Relaxed structures from a DFT study of TiF3 adsorbed on Al-terminated Al3Ti(110)

They can include metastable forms and reference structures, such as a clean host or a free molecule. Learned potentials proposed many of the starting structures, and made any amorphous part.

A slab (Al66F3Ti19, net moment 0.6 μB), relaxed in rev-vdW-DF2 with the first 48 atoms held:
88
Lattice="10.842 0 0 -2.7105 12.9145 0 0 0 22.5" pbc="T T F"
Al 1.355 2.152 6
Al 4.066 2.152 6
Al 6.776 2.152 6
Al 9.487 2.152 6
Al -1.355 6.457 6
Al 1.355 6.457 6
Al 4.066 6.457 6
Al 6.776 6.457 6
Al -1.355 10.762 6
Al 1.355 10.762 6
Al 4.066 10.762 6
Al 6.776 10.762 6
Al 0 0 7.355
Ti 2.711 0 7.355
Al 5.421 0 7.355
Ti 8.132 0 7.355
Ti 0 4.305 7.355
Al 2.71 4.305 7.355
Ti 5.421 4.305 7.355
Al 8.132 4.305 7.355
Al 0 8.61 7.355
Ti 2.711 8.61 7.355
Al 5.421 8.61 7.355
Ti 8.131 8.61 7.355
Al 1.355 2.152 8.71
Al 4.066 2.152 8.71
Al 6.776 2.152 8.71
Al 9.487 2.152 8.71
Al -1.355 6.457 8.71
Al 1.355 6.457 8.71
Al 4.066 6.457 8.71
Al 6.776 6.457 8.71
Al -1.355 10.762 8.71
Al 1.355 10.762 8.71
Al 4.066 10.762 8.71
Al 6.776 10.762 8.71
Ti 0 0 10.066
Al 2.711 0 10.066
Ti 5.421 0 10.066
Al 8.132 0 10.066
Al 0 4.305 10.066
Ti 2.71 4.305 10.066
Al 5.421 4.305 10.066
Ti 8.132 4.305 10.066
Ti 0 8.61 10.066
Al 2.711 8.61 10.066
Ti 5.421 8.61 10.066
Al 8.131 8.61 10.066
Al 1.359 2.147 11.408
Al 4.068 2.148 11.379
Al 6.774 2.147 11.382
Al 9.483 2.148 11.4
Al -1.357 6.464 11.414
Al 1.355 6.461 11.419
Al 4.065 6.462 11.388
Al 6.77 6.46 11.394
Al -1.355 10.764 11.41
Al 1.354 10.755 11.411
Al 4.066 10.76 11.411
Al 6.778 10.767 11.41
Ti 2.714 0.021 12.787
Ti 8.128 0.018 12.79
Ti -0.001 4.292 12.761
Ti 5.419 4.308 12.764
Ti 2.713 8.585 12.8
Ti 8.129 8.612 12.781
Al 2.716 4.314 12.91
Al 8.116 4.296 12.901
Al -0.001 0.055 13.025
Al -0.001 8.582 13.003
Al 5.426 8.632 12.959
Al 2.709 12.887 12.952
Al 4.105 2.143 14.01
Al 6.738 2.148 14.014
Al 4.103 6.466 14.026
Al 6.772 6.457 14.049
Al 9.405 2.164 14.126
Al 9.445 6.462 14.081
Al -1.352 10.771 14.061
Al 1.35 10.758 14.067
Al 4.063 10.763 14.068
Al 6.778 10.776 14.064
Al 1.428 2.136 14.165
Al 1.39 6.473 14.179
Ti 0.033 4.262 15.345
F 1.322 2.773 15.902
F 9.491 2.95 15.852
F 1.269 5.722 15.902

A slab (Al66F3Ti19), relaxed in rev-vdW-DF2 with the first 48 atoms held:
88
Lattice="10.842 0 0 -2.7105 12.9145 0 0 0 22.5" pbc="T T F"
Al 1.355 2.152 6
Al 4.066 2.152 6
Al 6.776 2.152 6
Al 9.487 2.152 6
Al -1.355 6.457 6
Al 1.355 6.457 6
Al 4.066 6.457 6
Al 6.776 6.457 6
Al -1.355 10.762 6
Al 1.355 10.762 6
Al 4.066 10.762 6
Al 6.776 10.762 6
Al 0 0 7.355
Ti 2.711 0 7.355
Al 5.421 0 7.355
Ti 8.132 0 7.355
Ti 0 4.305 7.355
Al 2.71 4.305 7.355
Ti 5.421 4.305 7.355
Al 8.132 4.305 7.355
Al 0 8.61 7.355
Ti 2.711 8.61 7.355
Al 5.421 8.61 7.355
Ti 8.131 8.61 7.355
Al 1.355 2.152 8.71
Al 4.066 2.152 8.71
Al 6.776 2.152 8.71
Al 9.487 2.152 8.71
Al -1.355 6.457 8.71
Al 1.355 6.457 8.71
Al 4.066 6.457 8.71
Al 6.776 6.457 8.71
Al -1.355 10.762 8.71
Al 1.355 10.762 8.71
Al 4.066 10.762 8.71
Al 6.776 10.762 8.71
Ti 0 0 10.066
Al 2.711 0 10.066
Ti 5.421 0 10.066
Al 8.132 0 10.066
Al 0 4.305 10.066
Ti 2.71 4.305 10.066
Al 5.421 4.305 10.066
Ti 8.132 4.305 10.066
Ti 0 8.61 10.066
Al 2.711 8.61 10.066
Ti 5.421 8.61 10.066
Al 8.131 8.61 10.066
Al 1.357 2.152 11.415
Al 4.07 2.154 11.382
Al 6.779 2.156 11.404
Al 9.489 2.152 11.388
Al 1.353 6.455 11.411
Al 4.063 6.455 11.406
Al 6.774 6.46 11.409
Al 9.484 6.46 11.411
Al -1.353 10.761 11.417
Al 1.359 10.761 11.38
Al 4.069 10.759 11.402
Al 6.779 10.763 11.389
Ti 2.728 0.001 12.833
Ti 8.137 -0.001 12.774
Ti -0.008 4.29 12.79
Ti 5.419 4.306 12.78
Ti 2.708 8.607 12.782
Ti 8.123 8.627 12.789
Al 0.007 -0.001 12.942
Al 5.45 0.001 12.908
Al 2.705 4.292 12.982
Al 8.123 4.321 12.96
Al -0.005 8.619 12.988
Al 5.411 8.596 12.954
Al 4.109 2.161 13.995
Al 9.444 2.165 14.024
Al 6.734 10.749 14.025
Al 1.396 10.755 13.993
Al 6.778 2.149 14.058
Al 1.345 6.447 14.066
Al 4.058 6.458 14.061
Al 6.776 6.463 14.065
Al 9.484 6.46 14.067
Al 4.066 10.767 14.055
Al 1.308 2.201 14.151
Al -1.403 10.711 14.154
Ti 2.516 0 15.54
F 1.422 1.562 15.955
F -1.29 11.352 15.957
F 1.341 12.9 16.462

A slab (Al66F3Ti19, net moment 0.6 μB), relaxed in rev-vdW-DF2 with the first 48 atoms held:
88
Lattice="10.842 0 0 -2.7105 12.9145 0 0 0 22.5" pbc="T T F"
Al 1.355 2.152 6
Al 4.066 2.152 6
Al 6.776 2.152 6
Al 9.487 2.152 6
Al -1.355 6.457 6
Al 1.355 6.457 6
Al 4.066 6.457 6
Al 6.776 6.457 6
Al -1.355 10.762 6
Al 1.355 10.762 6
Al 4.066 10.762 6
Al 6.776 10.762 6
Al 0 0 7.355
Ti 2.711 0 7.355
Al 5.421 0 7.355
Ti 8.132 0 7.355
Ti 0 4.305 7.355
Al 2.71 4.305 7.355
Ti 5.421 4.305 7.355
Al 8.132 4.305 7.355
Al 0 8.61 7.355
Ti 2.711 8.61 7.355
Al 5.421 8.61 7.355
Ti 8.131 8.61 7.355
Al 1.355 2.152 8.71
Al 4.066 2.152 8.71
Al 6.776 2.152 8.71
Al 9.487 2.152 8.71
Al -1.355 6.457 8.71
Al 1.355 6.457 8.71
Al 4.066 6.457 8.71
Al 6.776 6.457 8.71
Al -1.355 10.762 8.71
Al 1.355 10.762 8.71
Al 4.066 10.762 8.71
Al 6.776 10.762 8.71
Ti 0 0 10.066
Al 2.711 0 10.066
Ti 5.421 0 10.066
Al 8.132 0 10.066
Al 0 4.305 10.066
Ti 2.71 4.305 10.066
Al 5.421 4.305 10.066
Ti 8.132 4.305 10.066
Ti 0 8.61 10.066
Al 2.711 8.61 10.066
Ti 5.421 8.61 10.066
Al 8.131 8.61 10.066
Al 1.356 2.157 11.417
Al 4.068 2.16 11.413
Al 6.782 2.155 11.396
Al 9.487 2.157 11.387
Al -1.354 6.462 11.413
Al 1.355 6.457 11.415
Al 4.064 6.452 11.407
Al 6.777 6.456 11.408
Al -1.359 10.755 11.409
Al 1.359 10.758 11.399
Al 4.069 10.758 11.381
Al 6.775 10.758 11.381
Ti 8.134 0.003 12.765
Ti -0.001 4.289 12.8
Ti 5.424 4.3 12.782
Ti 2.716 8.626 12.789
Ti 8.128 8.633 12.789
Ti 0.002 12.904 12.761
Al 10.837 0.009 12.912
Al 5.421 8.586 12.947
Al 2.728 12.906 12.9
Al 2.712 4.279 13
Al 8.129 4.326 12.962
Al 0.004 8.661 13.029
Al 9.451 2.163 14.026
Al 4.105 10.757 14.013
Al 6.739 10.755 14.012
Al 4.111 2.157 14.079
Al 6.785 2.151 14.051
Al -1.349 6.465 14.066
Al 1.355 6.458 14.067
Al 4.061 6.46 14.061
Al 6.783 6.467 14.067
Al 1.436 10.774 14.124
Al 1.321 2.17 14.175
Al -1.427 10.743 14.167
Ti -0.033 12.873 15.345
F 1.353 11.563 15.85
F 1.451 1.424 15.903
F -1.318 11.383 15.903
